Relaxed point defects in CaBiTaO5 (Pbca)

Each is one defect in a periodic cell, named by the atoms that it adds and removes. Nearby atoms may have rearranged, and its site needn't be the most stable one. Unless it was free, the lattice is the bulk crystal's, which may come from another functional.

O in place of one Ca atom (Bi16Ca15O81Ta16, charge -1, atomic moments summing to 0.9 μB), loosely relaxed in r2SCAN:
128
Lattice="-10.9639 0 0 -5.4819 0 10.4182 0 16.0822 0" pbc="T T T"
O -6.695 5.784 0.037
O -1.224 5.802 0.031
O -3.698 15.68 0.049
O -9.208 2.169 0.081
O -9.804 7.548 0.081
O -4.312 7.531 0.091
O -1.482 13.9 0.057
O -1.013 1.873 0.158
O -6.763 13.79 0.18
Ta -11.154 6.83 1.239
Ta -5.668 6.814 1.232
Ta -7.966 14.805 1.257
Ta -2.565 14.783 1.33
Ca -5.292 1.124 1.412
Ca -8.389 9.143 1.399
Ca -2.904 9.144 1.413
Bi -8.554 3.816 1.53
Bi -2.944 3.93 1.538
Bi -10.732 11.938 1.504
Bi -5.273 11.916 1.527
O -8.675 13.101 1.864
O -10.527 5.223 2.042
O -4.987 5.207 2.02
O -3.257 13.143 1.974
O -6.848 2.674 2.303
O -6.891 10.695 2.375
O -1.403 10.71 2.351
O -1.402 2.752 2.456
O -6.897 7.662 2.451
O -1.416 7.666 2.457
O -1.323 15.6 2.474
O -6.749 15.706 2.484
O -9.632 7.669 2.749
O -4.054 15.632 2.734
O -4.174 7.681 2.763
O -9.429 15.483 2.757
O -4.114 2.67 2.85
O -9.636 10.708 2.877
O -4.142 10.708 2.94
O -9.493 2.844 3.151
O -2.3 5.253 3.217
O -11.434 13.205 3.233
O -6.015 13.233 3.244
O -7.667 5.229 3.264
Bi -5.752 3.883 3.695
Bi -8.018 11.938 3.699
Ca -8.13 1.091 3.755
Ca -2.545 1.105 3.754
Bi -11.222 3.934 3.784
Ca -11.133 9.138 3.814
Ca -5.666 9.151 3.829
Bi -2.501 11.891 3.754
Ta -10.799 14.893 3.932
Ta -8.391 6.832 3.962
Ta -2.97 6.849 4.003
Ta -5.325 14.874 3.991
O -9.499 5.847 5.125
O -12.573 7.563 5.149
O -7.089 7.591 5.148
O -12.152 15.644 5.108
O -4.029 5.812 5.157
O -9.84 13.845 5.226
O -4.261 13.821 5.151
O -6.668 15.542 5.172
O -9.799 0.484 5.265
O -4.321 0.48 5.262
O -6.728 2.174 5.263
O -12.271 2.252 5.302
O -9.458 8.601 5.323
O -3.973 8.559 5.321
O -12.528 10.283 5.26
O -7.041 10.322 5.276
Ta -11.172 1.192 6.394
Ta -5.66 1.172 6.447
Ta -8.08 9.259 6.447
Ta -13.56 9.232 6.456
Bi -8.504 4.142 6.621
Ca -10.847 6.939 6.613
Ca -5.371 6.932 6.617
Ca -13.838 14.987 6.595
Ca -8.371 14.97 6.616
Bi -13.965 4.083 6.722
Bi -10.706 12.203 6.717
Bi -5.232 12.157 6.697
O -10.464 2.855 7.119
O -5.007 2.832 7.169
O -14.196 10.877 7.242
O -8.736 10.896 7.243
O -12.346 5.339 7.527
O -6.861 5.348 7.51
O -6.849 13.382 7.536
O -12.33 13.413 7.566
O -12.32 0.334 7.666
O -6.865 0.352 7.745
O -12.321 8.422 7.679
O -6.84 8.432 7.675
O -9.611 0.457 7.95
O -15.09 0.417 7.96
O -9.596 5.348 8.034
O -15.054 8.415 7.965
O -9.58 8.434 7.973
O -15.072 13.377 8.047
O -15.079 5.324 8.1
O -9.584 13.406 8.104
O -7.771 2.84 8.271
O -13.177 2.783 8.371
O -5.99 10.88 8.427
O -11.499 10.887 8.469
Bi -11.213 4.104 8.871
Bi -5.769 4.122 8.88
Bi -13.44 12.18 8.926
Bi -7.953 12.175 8.922
Ca -13.579 6.901 9.025
Ca -8.105 6.92 9.007
Ca -5.498 14.942 9.049
Ta -8.395 1.259 9.142
Ca -11.046 14.988 9.057
Ta -13.803 1.143 9.25
Ta -10.812 9.25 9.206
Ta -5.322 9.241 9.198
O -12.357 0.479 10.315
O -6.834 0.562 10.334
O -9.452 2.261 10.3
O -12.165 8.537 10.34
O -6.686 8.557 10.334
O -14.618 15.407 10.337
O -15.224 10.29 10.355
O -9.753 10.278 10.384

O in place of one Ca atom (Bi16Ca15O81Ta16, charge -3, atomic moments summing to 0.9 μB), loosely relaxed in r2SCAN:
128
Lattice="-10.9639 0 0 -5.4819 0 10.4182 0 16.0822 0" pbc="T T T"
O -6.715 5.81 0.031
O -1.241 5.79 0.022
O -9.279 15.479 0.006
O -9.287 2.23 0.086
O -9.811 7.526 0.069
O -4.313 7.542 0.064
O -1.493 13.672 0.106
O -6.969 13.763 0.068
O -4.191 15.168 0.348
Ta -11.148 6.8 1.227
Ta -5.646 6.799 1.216
Ta -8.029 14.845 1.245
Ta -2.583 14.782 1.239
Ca -5.284 1.016 1.394
Bi -2.754 3.726 1.433
Ca -2.897 9.144 1.411
Ca -8.367 9.158 1.388
Bi -10.731 11.945 1.518
Bi -5.203 11.986 1.537
Bi -8.548 3.821 1.56
O -4.957 5.195 1.942
O -8.692 13.132 1.909
O -10.53 5.203 2.048
O -3.204 13.116 2.054
O -6.824 2.644 2.263
O -6.856 10.729 2.336
O -6.872 7.668 2.433
O -1.396 7.66 2.434
O -1.387 10.695 2.362
O -12.303 15.504 2.549
O -6.754 15.646 2.495
O -12.281 2.674 2.574
O -9.606 7.664 2.717
O -4.145 7.661 2.747
O -4.052 2.566 2.771
O -9.434 15.51 2.785
O -9.602 10.689 2.873
O -4.124 10.705 2.918
O -4.017 15.647 2.857
O -9.444 2.875 3.219
O -2.247 5.212 3.193
O -7.626 5.231 3.286
O -11.394 13.143 3.301
O -5.964 13.21 3.283
Bi -5.638 3.841 3.594
Bi -7.995 11.938 3.686
Ca -8.096 1.089 3.777
Ca -2.489 1.061 3.809
Ca -11.112 9.127 3.792
Ca -5.631 9.155 3.799
Bi -2.484 11.908 3.753
Bi -11.212 3.927 3.859
Ta -8.356 6.844 3.932
Ta -10.818 14.893 3.931
Ta -2.929 6.792 3.961
Ta -5.305 14.873 4.016
O -4.012 5.795 5.13
O -9.508 5.913 5.092
O -12.556 7.521 5.117
O -7.063 7.603 5.124
O -6.658 2.226 5.213
O -6.988 10.32 5.249
O -4.271 13.836 5.232
O -9.813 13.859 5.231
O -12.107 15.625 5.189
O -6.648 15.596 5.174
O -9.762 0.497 5.289
O -4.264 0.496 5.33
O -9.435 8.632 5.295
O -3.962 8.57 5.312
O -12.471 10.247 5.264
O -12.208 2.238 5.367
Ta -5.635 1.22 6.431
Ta -13.559 9.255 6.44
Ta -8.059 9.286 6.415
Ta -11.103 1.179 6.474
Bi -8.487 4.21 6.535
Ca -5.342 6.949 6.592
Ca -10.841 6.967 6.608
Ca -8.372 15.01 6.642
Bi -13.923 4.097 6.741
Bi -10.715 12.227 6.667
Bi -5.237 12.217 6.743
Ca -13.846 15.018 6.655
O -10.418 2.867 7.156
O -4.945 2.857 7.172
O -14.217 10.896 7.185
O -8.73 10.922 7.162
O -12.307 5.353 7.535
O -6.861 5.402 7.453
O -12.363 13.404 7.542
O -6.873 13.426 7.579
O -12.325 0.375 7.721
O -6.827 0.412 7.704
O -12.326 8.428 7.663
O -6.832 8.45 7.654
O -15.097 0.433 8.014
O -9.57 0.427 8.007
O -9.569 5.374 8.002
O -15.06 8.431 7.968
O -9.574 8.463 7.959
O -7.704 2.903 8.078
O -15.053 5.357 8.064
O -15.102 13.414 8.135
O -9.613 13.41 8.07
O -13.165 2.819 8.438
O -11.476 10.899 8.451
O -6.011 10.893 8.457
Bi -11.159 4.114 8.882
Bi -5.793 4.117 8.851
Bi -13.446 12.198 8.947
Bi -7.993 12.186 8.928
Ca -13.575 6.918 9.01
Ca -8.096 6.943 8.984
Ta -8.257 1.366 9.14
Ca -11.089 14.966 9.051
Ca -5.639 15.032 9.15
Ta -5.337 9.248 9.192
Ta -10.808 9.274 9.198
Ta -13.854 1.182 9.288
O -9.557 2.19 10.221
O -7.37 0.141 10.322
O -6.84 2.444 10.292
O -6.702 8.549 10.316
O -12.175 8.568 10.313
O -12.476 0.43 10.386
O -15.237 10.272 10.365
O -9.752 10.288 10.393

O in place of one Ta atom (Bi16Ca16O81Ta15, charge +1, atomic moments summing to 1.7 μB), loosely relaxed in r2SCAN:
128
Lattice="-10.9639 0 0 -5.4819 0 10.4182 0 16.0822 0" pbc="T T T"
O -6.492 5.684 0.004
O -1.584 13.823 0.007
O -7.017 13.939 0.037
O -4.175 7.514 0.124
O -9.436 15.646 0.072
O -3.961 15.642 0.136
O -9.631 7.446 0.164
Ta -11.061 6.819 1.222
Ta -5.559 6.809 1.197
Ta -8.108 14.887 1.235
Ta -2.591 14.869 1.209
Ca -5.353 1.139 1.356
Ca -8.309 9.106 1.41
Ca -2.835 9.144 1.411
Ca -10.848 1.097 1.464
Bi -8.4 3.951 1.468
Bi -10.722 11.903 1.478
Bi -5.222 11.977 1.521
Bi -2.905 3.858 1.555
O -8.754 13.212 1.915
O -10.448 5.155 2.045
O -4.861 5.184 2.045
O -3.259 13.248 2.002
O -6.806 2.711 2.345
O -6.842 10.726 2.343
O -1.338 7.631 2.449
O -1.377 10.69 2.359
O -1.375 15.679 2.439
O -6.886 15.775 2.432
O -1.343 2.609 2.543
O -6.831 7.591 2.465
O -9.598 15.642 2.744
O -9.539 2.737 2.803
O -9.553 7.575 2.822
O -4.079 7.647 2.768
O -9.589 10.673 2.841
O -4.161 15.687 2.803
O -4.064 2.663 2.876
O -4.11 10.766 2.891
O -11.452 13.15 3.113
O -7.62 5.184 3.157
O -6.074 13.327 3.192
O -2.137 5.174 3.269
Bi -11.103 3.918 3.727
Bi -5.646 3.957 3.67
Bi -7.995 11.933 3.678
Bi -2.444 11.968 3.696
Ca -8.132 1.232 3.793
Ca -11.058 9.11 3.836
Ca -5.557 9.163 3.814
Ca -2.652 1.012 3.861
Ta -8.22 6.829 3.977
Ta -2.831 6.823 3.986
Ta -10.967 14.843 4.024
Ta -5.492 14.993 3.973
O -10.069 0.406 4.786
O -12.52 15.193 4.967
O -3.919 5.778 5.142
O -12.423 7.496 5.119
O -6.885 7.562 5.085
O -6.842 15.854 5.104
O -4.532 0.7 5.229
O -7.031 10.279 5.229
O -9.063 5.604 5.294
O -9.309 8.363 5.306
O -3.833 8.52 5.306
O -12.431 10.272 5.278
O -9.928 13.803 5.253
O -4.593 13.984 5.289
O -7.184 2.533 5.593
O -12.613 1.877 5.865
Ta -8.034 9.243 6.449
Ta -5.809 1.308 6.479
Ta -13.478 9.26 6.473
Ca -10.722 6.88 6.618
Ca -5.247 6.954 6.592
Ca -13.998 14.93 6.626
Ca -8.489 15.034 6.588
O -11.795 1.242 6.705
O -10.177 3.203 6.708
Bi -13.945 4.143 6.675
Bi -10.79 12.221 6.723
Bi -5.282 12.198 6.697
Bi -8.368 4.103 6.763
O -5.01 2.915 7.127
O -14.181 10.867 7.236
O -8.755 10.861 7.168
O -6.756 5.269 7.387
O -12.271 5.327 7.477
O -6.931 13.39 7.476
O -12.47 0.401 7.575
O -6.783 8.422 7.646
O -12.402 13.44 7.578
O -6.915 0.384 7.713
O -12.24 8.396 7.676
O -4.253 0.46 7.92
O -9.541 0.391 8.041
O -14.984 8.386 7.984
O -9.522 8.437 7.98
O -15.025 5.355 8.076
O -15.145 13.384 8.108
O -9.651 13.4 8.116
O -9.443 5.377 8.168
O -13.302 2.854 8.434
O -7.664 2.875 8.438
O -11.519 10.866 8.517
O -5.982 10.876 8.451
Bi -11.07 4.022 8.687
Bi -5.657 4.113 8.94
Bi -8.02 12.178 8.889
Ca -13.458 6.869 9.032
Ca -8.01 6.968 9.047
Bi -13.485 12.195 8.959
Ca -11.101 15.046 8.977
Ca -5.67 14.97 9.016
Ta -8.384 1.209 9.222
Ta -14.027 1.285 9.219
Ta -10.772 9.253 9.197
Ta -5.243 9.271 9.163
O -12.575 0.615 10.245
O -15.088 10.23 10.31
O -7.038 0.465 10.37
O -15.099 2.322 10.355
O -9.423 2.317 10.375
O -6.578 5.785 10.41
O -12.047 8.425 10.376
O -6.528 8.503 10.36
O -9.724 10.27 10.391

O in place of one Ta atom (Bi16Ca16O81Ta15, charge +3, atomic moments summing to 1.7 μB), loosely relaxed in r2SCAN:
128
Lattice="-10.9639 0 0 -5.4819 0 10.4182 0 16.0822 0" pbc="T T T"
O -9.722 7.495 0.099
O -4.225 7.575 0.1
O -9.467 15.681 0.133
O -3.998 15.574 0.169
Ta -11.107 6.838 1.222
Ta -5.578 6.833 1.237
Ta -8.084 14.888 1.194
Ta -2.6 14.89 1.235
Ca -5.344 1.109 1.372
Ca -8.326 9.136 1.397
Ca -2.848 9.159 1.397
Ca -10.859 1.13 1.479
Bi -2.986 3.857 1.499
Bi -10.724 11.896 1.474
Bi -5.242 11.965 1.493
Bi -8.522 3.931 1.611
O -4.936 5.17 1.934
O -8.716 13.208 1.891
O -3.249 13.237 2.036
O -10.516 5.21 2.074
O -6.85 2.699 2.348
O -6.842 10.724 2.342
O -1.37 10.674 2.378
O -6.841 15.677 2.417
O -1.379 2.665 2.457
O -6.832 7.614 2.46
O -1.373 7.67 2.483
O -1.31 15.643 2.47
O -9.618 15.607 2.729
O -4.138 2.634 2.797
O -9.583 7.636 2.763
O -4.111 7.598 2.811
O -9.563 10.707 2.816
O -4.112 10.739 2.818
O -4.059 15.698 2.791
O -9.604 2.699 2.956
O -11.486 13.13 3.124
O -2.193 5.27 3.194
O -5.992 13.245 3.204
O -7.677 5.2 3.259
Bi -5.693 3.88 3.688
Bi -7.981 11.962 3.661
Bi -2.495 11.988 3.659
Ca -8.049 1.118 3.79
Bi -11.296 3.97 3.769
Ca -11.026 9.208 3.825
Ca -5.576 9.199 3.815
Ca -2.632 1.17 3.92
Ta -8.332 6.859 3.993
Ta -2.76 6.908 3.988
Ta -10.993 14.792 4.015
Ta -5.309 14.875 3.982
O -9.683 15.972 4.902
O -12.406 15.388 5.003
O -6.971 7.636 5.111
O -12.393 7.74 5.124
O -6.646 15.652 5.113
O -13.213 3.113 5.249
O -9.317 5.802 5.231
O -3.736 8.677 5.25
O -4.315 13.817 5.194
O -4.297 0.451 5.319
O -6.708 2.298 5.267
O -9.339 8.481 5.266
O -6.982 10.342 5.294
O -3.649 5.823 5.356
O -10.131 13.445 5.365
O -11.965 10.49 5.655
Ta -5.633 1.222 6.401
Ta -8.031 9.24 6.399
Ta -13.404 9.297 6.514
Ca -10.778 6.92 6.608
Ca -5.294 6.966 6.568
Ca -8.391 14.887 6.555
Ca -13.888 14.968 6.627
O -11.631 1.39 6.71
Bi -8.459 4.118 6.668
Bi -5.225 12.17 6.694
Bi -13.989 4.177 6.75
Bi -10.799 12.054 6.814
O -8.944 10.919 6.999
O -4.849 2.944 7.058
O -10.863 2.36 7.244
O -14.146 10.905 7.176
O -6.859 5.323 7.416
O -12.319 5.276 7.473
O -12.381 13.289 7.466
O -6.883 13.362 7.505
O -12.288 0.579 7.648
O -6.804 8.416 7.649
O -6.779 0.389 7.658
O -12.249 8.384 7.734
O -14.965 8.448 7.906
O -9.396 0.23 8.019
O -15.067 0.438 7.98
O -9.514 8.424 7.956
O -9.627 5.221 8.114
O -15.077 5.387 8.082
O -9.679 13.3 8.14
O -15.103 13.387 8.129
O -7.662 2.821 8.364
O -5.994 10.845 8.411
O -13.326 2.949 8.46
O -11.491 10.852 8.474
Bi -5.768 4.117 8.891
Bi -7.968 12.182 8.928
Bi -11.288 4.131 9.036
Ca -13.538 6.944 9.039
Ca -8.051 6.906 8.998
Bi -13.509 12.183 8.985
Ca -11.048 15.043 8.959
Ca -5.642 14.973 9.04
Ta -8.339 1.193 9.18
Ta -10.729 9.205 9.231
Ta -5.276 9.24 9.153
Ta -13.995 1.322 9.275
O -12.589 0.587 10.305
O -9.441 2.264 10.31
O -6.591 8.515 10.348
O -15.139 10.25 10.285
O -9.69 10.306 10.337
O -12.576 13.932 10.31
O -7.059 0.429 10.388
O -15.093 2.343 10.395
O -12.052 5.786 10.372
O -6.613 5.783 10.407
O -12.071 8.496 10.385
O -7.138 13.794 10.399

O in place of one Ta atom (Bi16Ca16O81Ta15, charge -1), loosely relaxed in r2SCAN:
128
Lattice="-10.9639 0 0 -5.4819 0 10.4182 0 16.0822 0" pbc="T T T"
O -3.956 2.263 0.018
O -1.152 5.803 0.016
O -1.556 13.826 0.023
O -9.696 7.526 0.092
O -4.18 7.512 0.122
O -3.975 15.582 0.153
O -7.289 0.689 0.309
Ta -5.543 6.824 1.232
Ta -11.089 6.854 1.196
Ta -2.561 14.887 1.221
Ta -8.07 14.985 1.215
Ca -10.807 1.103 1.388
Bi -8.443 3.81 1.385
Ca -8.313 9.145 1.39
Ca -2.833 9.161 1.407
Ca -5.313 1.081 1.453
Bi -2.963 3.843 1.549
Bi -10.676 12.004 1.491
Bi -5.191 11.975 1.542
O -8.648 13.208 1.902
O -10.422 5.17 1.954
O -4.927 5.164 1.989
O -3.219 13.234 1.981
O -6.828 10.719 2.34
O -1.345 10.735 2.324
O -1.325 2.64 2.443
O -6.795 2.671 2.355
O -6.824 7.626 2.421
O -1.357 7.644 2.444
O -1.31 15.707 2.437
O -6.756 15.602 2.533
O -9.509 15.624 2.612
O -9.581 7.627 2.743
O -9.523 2.686 2.822
O -4.111 7.62 2.753
O -9.573 10.713 2.828
O -4.049 15.648 2.818
O -4.061 2.664 2.943
O -4.073 10.741 2.878
O -11.407 13.21 3.139
O -7.669 5.187 3.216
O -2.152 5.185 3.262
O -5.926 13.198 3.295
Bi -11.095 3.957 3.643
Bi -7.972 11.98 3.648
Bi -5.74 3.906 3.726
Bi -2.397 12.007 3.683
Ca -8.067 1.105 3.766
Ca -11.065 9.151 3.798
Ca -5.581 9.161 3.803
Ca -2.579 1.03 3.869
Ta -8.329 6.811 3.961
Ta -2.857 6.816 3.999
Ta -5.354 14.908 4.019
Ta -10.866 14.971 4.057
O -10 0.444 4.854
O -12.433 15.293 5.001
O -12.455 7.524 5.103
O -6.978 7.533 5.089
O -9.379 5.779 5.161
O -3.903 5.788 5.185
O -9.864 13.833 5.225
O -6.717 15.667 5.163
O -4.378 0.551 5.271
O -6.838 2.317 5.32
O -9.368 8.517 5.288
O -3.869 8.526 5.276
O -12.456 10.283 5.252
O -6.974 10.279 5.258
O -4.397 13.887 5.302
O -12.257 2.3 5.481
O -11.294 1.791 6.29
Ta -13.517 9.278 6.443
Ta -8.026 9.252 6.426
Ta -5.72 1.212 6.461
Ca -10.795 6.91 6.602
Ca -5.312 6.927 6.602
Ca -8.475 15.028 6.602
Bi -8.376 4.115 6.681
Bi -10.746 12.186 6.676
Bi -5.239 12.204 6.696
Ca -13.907 15.01 6.689
O -10.614 2.822 6.839
Bi -13.979 4.092 6.763
O -5.048 2.93 7.12
O -8.735 10.846 7.202
O -14.199 10.881 7.217
O -6.833 5.338 7.48
O -12.339 5.357 7.549
O -12.368 13.371 7.505
O -6.906 13.397 7.493
O -6.98 0.415 7.673
O -12.287 8.426 7.652
O -6.813 8.402 7.655
O -4.379 0.514 7.943
O -15.025 8.407 7.938
O -9.58 0.384 8.044
O -9.555 8.387 7.974
O -12.727 0.209 8.118
O -15.065 5.337 8.14
O -9.603 5.261 8.06
O -15.122 13.39 8.132
O -9.625 13.375 8.073
O -7.773 2.866 8.428
O -13.252 2.853 8.493
O -11.478 10.867 8.453
O -6 10.866 8.453
Bi -5.7 4.071 8.946
Bi -7.992 12.173 8.897
Ca -11.089 14.992 8.935
Bi -11.272 4.156 8.957
Ca -13.52 6.934 9.007
Ca -8.049 6.898 8.993
Bi -13.454 12.225 8.953
Ca -5.7 14.979 8.984
Ta -13.93 1.127 9.199
Ta -8.408 1.208 9.208
Ta -10.768 9.261 9.175
Ta -5.26 9.266 9.174
O -12.062 8.46 10.337
O -15.099 10.258 10.287
O -7.063 0.448 10.356
O -15.088 2.421 10.357
O -12.005 5.744 10.365
O -6.573 8.519 10.358
O -9.712 10.267 10.37
O -12.522 13.964 10.401
O -14.927 15.62 10.388

O in place of one Ta atom (Bi16Ca16O81Ta15, charge -3), loosely relaxed in r2SCAN:
128
Lattice="-10.9639 0 0 -5.4819 0 10.4182 0 16.0822 0" pbc="T T T"
O -7.023 13.924 0.038
O -9.455 15.58 0.032
O -6.731 5.831 0.147
O -1.233 5.79 0.132
O -9.761 7.516 0.07
O -4.288 7.552 0.104
O -4.04 15.545 0.189
O -7.228 0.618 0.264
Ta -2.61 14.854 1.181
Ta -8.072 14.973 1.232
Ta -11.08 6.796 1.254
Ta -5.623 6.802 1.258
Ca -10.8 1.108 1.404
Ca -5.316 1.085 1.449
Bi -8.424 3.812 1.375
Ca -8.314 9.128 1.411
Ca -2.848 9.139 1.424
Bi -10.661 11.919 1.431
Bi -2.959 3.866 1.535
Bi -5.208 11.974 1.541
O -8.69 13.201 1.913
O -10.365 5.179 1.975
O -3.218 13.194 1.965
O -4.923 5.212 2.061
O -1.307 2.676 2.304
O -1.352 10.718 2.315
O -6.797 2.662 2.367
O -6.844 10.733 2.353
O -1.34 15.663 2.353
O -6.816 7.686 2.489
O -1.333 7.652 2.475
O -6.792 15.634 2.559
O -9.565 7.66 2.748
O -9.53 15.647 2.716
O -9.493 2.678 2.829
O -4.061 7.678 2.795
O -9.578 10.706 2.827
O -4.08 15.609 2.824
O -4.055 2.647 2.923
O -4.089 10.752 2.901
O -11.366 13.14 3.128
O -7.637 5.21 3.26
O -2.149 5.187 3.268
O -5.971 13.201 3.267
Bi -11.114 3.827 3.728
Bi -5.72 3.874 3.75
Bi -7.983 11.988 3.652
Bi -2.412 11.991 3.687
Ca -8.117 1.101 3.792
Ca -11.071 9.15 3.808
Ca -5.573 9.165 3.831
Ca -2.567 0.972 3.854
Ta -10.969 14.86 3.943
Ta -8.34 6.813 3.97
Ta -2.851 6.809 3.998
Ta -5.381 14.892 4.048
O -10.806 0.854 4.502
O -12.584 14.929 4.846
O -9.477 5.834 5.107
O -12.495 7.577 5.147
O -6.77 2.228 5.241
O -12.435 2.42 5.219
O -3.942 5.83 5.164
O -7.029 7.548 5.162
O -6.97 10.304 5.247
O -6.773 15.596 5.166
O -4.381 0.473 5.275
O -9.393 8.583 5.306
O -3.9 8.602 5.337
O -12.434 10.318 5.271
O -4.456 13.828 5.32
O -9.864 14.103 5.269
O -11.68 1.246 5.628
Ta -8.013 9.263 6.426
Ta -5.679 1.236 6.458
Ta -13.485 9.272 6.455
Ca -10.773 6.942 6.631
Ca -5.291 6.933 6.641
Bi -13.879 4.091 6.74
Bi -8.431 4.207 6.654
Bi -5.202 12.15 6.749
Bi -10.711 12.202 6.715
Ca -8.345 14.916 6.739
Ca -13.888 14.98 6.681
O -10.271 3.164 6.948
O -5.028 2.93 7.107
O -8.681 10.899 7.172
O -14.142 10.883 7.254
O -12.28 5.371 7.529
O -12.337 13.35 7.542
O -6.85 13.348 7.554
O -6.912 0.411 7.659
O -6.76 5.471 7.652
O -12.247 8.439 7.679
O -6.761 8.478 7.672
O -9.492 0.322 8.049
O -4.333 0.504 7.965
O -14.987 8.414 7.976
O -9.504 8.464 7.982
O -12.714 0.1 8.106
O -14.986 5.344 8.12
O -9.491 5.491 8.078
O -9.59 13.358 8.13
O -15.083 13.366 8.168
O -13.209 2.79 8.418
O -7.676 2.897 8.403
O -11.397 10.893 8.422
O -5.949 10.887 8.537
Bi -11.028 4.021 8.683
Bi -5.683 4.152 8.918
Bi -7.962 12.117 8.948
Ca -13.495 6.898 9.018
Ca -8.02 6.953 9.042
Bi -13.415 12.208 8.981
Ca -11.086 15.01 8.963
Ca -5.657 14.985 9.012
Ta -13.865 1.126 9.163
Ta -8.353 1.264 9.153
Ta -5.259 9.224 9.21
Ta -10.754 9.259 9.207
O -7.077 0.436 10.316
O -12.128 8.582 10.331
O -9.41 2.243 10.408
O -14.961 2.33 10.402
O -6.625 8.549 10.357
O -15.119 10.245 10.354
O -9.708 10.297 10.397
O -7.076 13.808 10.389

O in place of one Ta atom (Bi16Ca16O81Ta15, charge -5), loosely relaxed in r2SCAN:
128
Lattice="-10.9639 0 0 -5.4819 0 10.4182 0 16.0822 0" pbc="T T T"
O -3.913 2.247 0.039
O -4.233 10.284 0.004
O -1.589 13.815 -0.001
O -7.001 13.879 0.025
O -6.658 5.796 0.088
O -1.228 5.848 0.09
O -4.272 7.545 0.114
O -9.764 7.603 0.102
O -7.211 0.584 0.247
O -4.03 15.545 0.216
Ta -5.604 6.77 1.244
Ta -2.595 14.87 1.224
Ta -8.059 14.964 1.222
Ta -11.054 6.792 1.265
Bi -8.497 3.803 1.419
Ca -8.321 9.15 1.415
Ca -2.839 9.15 1.44
Ca -10.776 1.091 1.484
Ca -5.304 1.089 1.463
Bi -10.669 11.994 1.49
Bi -2.883 3.815 1.603
Bi -5.206 11.964 1.554
O -10.313 5.222 1.912
O -8.633 13.135 1.87
O -3.215 13.2 1.977
O -4.882 5.21 2.072
O -6.778 2.665 2.345
O -1.352 10.741 2.342
O -1.327 2.563 2.408
O -6.832 10.717 2.366
O -1.309 15.618 2.417
O -6.805 7.665 2.466
O -1.316 7.666 2.477
O -6.741 15.607 2.539
O -9.455 15.524 2.624
O -9.548 7.699 2.773
O -4.043 7.689 2.803
O -4.077 2.616 2.904
O -9.471 2.654 2.854
O -9.586 10.725 2.852
O -4.079 10.756 2.921
O -4.032 15.623 2.854
O -11.375 13.19 3.181
O -7.617 5.213 3.275
O -2.098 5.198 3.281
O -5.945 13.193 3.281
Bi -5.715 3.843 3.733
Bi -7.982 12.004 3.661
Bi -2.403 12.016 3.71
Ca -8.108 1.052 3.766
Ca -11.079 9.167 3.812
Ca -5.577 9.158 3.826
Ca -2.538 1.041 3.967
Ta -8.323 6.817 3.961
Ta -2.829 6.794 3.983
Ta -10.909 14.949 4.032
Bi -11.247 3.545 4.103
Ta -5.353 14.89 4.051
O -10.924 1.002 4.201
O -12.491 15.031 4.98
O -9.949 0.363 5.131
O -9.448 5.88 5.133
O -6.764 2.191 5.206
O -12.942 2.821 5.194
O -3.954 5.865 5.158
O -12.514 7.603 5.15
O -7.028 7.581 5.151
O -9.833 13.819 5.229
O -6.762 15.549 5.169
O -4.396 0.451 5.301
O -9.413 8.627 5.328
O -12.46 10.324 5.269
O -6.96 10.318 5.26
O -4.402 13.81 5.297
O -3.942 8.637 5.369
Ta -8.019 9.286 6.429
Ta -5.716 1.217 6.468
Ta -13.516 9.29 6.465
O -10.405 3.29 6.598
Bi -8.416 4.213 6.571
Ca -10.8 6.955 6.625
Bi -13.983 4.055 6.692
Ca -5.294 6.948 6.673
Bi -10.73 12.218 6.68
Ca -13.919 14.975 6.712
Ca -8.472 14.999 6.664
Bi -5.235 12.178 6.751
O -5.139 2.9 7.154
O -14.173 10.915 7.234
O -8.693 10.918 7.181
O -12.337 5.375 7.488
O -12.361 13.362 7.539
O -6.9 13.399 7.538
O -6.812 5.47 7.614
O -6.962 0.403 7.671
O -12.275 8.446 7.683
O -6.783 8.482 7.67
O -4.356 0.493 7.968
O -9.514 5.448 8.017
O -15 8.453 7.997
O -9.536 8.47 7.99
O -12.719 0.124 8.081
O -9.554 0.363 8.111
O -9.628 13.395 8.109
O -15.119 13.385 8.169
O -7.837 2.89 8.346
O -15.126 5.457 8.291
O -13.251 2.778 8.423
Bi -11.074 3.958 8.494
O -11.445 10.898 8.498
O -5.976 10.919 8.531
Bi -7.993 12.171 8.934
Bi -5.739 4.212 8.96
Ca -13.524 6.885 9.039
Ca -8.054 6.957 9.02
Bi -13.429 12.223 8.992
Ca -11.118 15.026 8.99
Ca -5.693 15 9.02
Ta -13.89 1.118 9.168
Ta -8.371 1.266 9.191
Ta -10.778 9.269 9.224
Ta -5.268 9.269 9.235
O -12.139 8.562 10.34
O -6.664 8.615 10.333
O -7.066 0.444 10.358
O -14.987 2.293 10.414
O -15.129 10.302 10.365
O -14.907 15.545 10.404
